Relaxed crystal structures

Ba2UO2(PO4)2 (C2/m), relaxed in PBE:
{"group": "C2/m", "cell": {"a": 12.721, "b": 5.527, "c": 7.139, "beta": 102.81}, "sites": [["Ba", "4i", 0.3382, 0, 0.2962], ["U", "2a", 0, 0, 0], ["P", "4i", 0.3541, 0, 0.7724], ["O", "4i", 0.0342, 0, 0.7674], ["O", "4i", 0.2455, 0, 0.6269], ["O", "4i", 0.4495, 0, 0.6739], ["O", "8j", 0.1397, 0.2742, 0.0886]]}

Ba2LuUO6 (Fm-3m), relaxed in PBE:
{"group": "Fm-3m", "cell": {"a": 8.724}, "sites": [["Ba", "8c", 0.25, 0.25, 0.25], ["Lu", "4b", 0.5, 0.5, 0.5], ["U", "4a", 0, 0, 0], ["O", "24e", 0.2468, 0, 0]]}

TiO2 (P42/mnm), no spin, relaxed in PBE:
{"group": "P4_2/mnm", "cell": {"a": 4.644, "c": 2.964}, "sites": [["Ti", "2a", 0, 0, 0], ["O", "4f", 0.3051, 0.3051, 0]]}
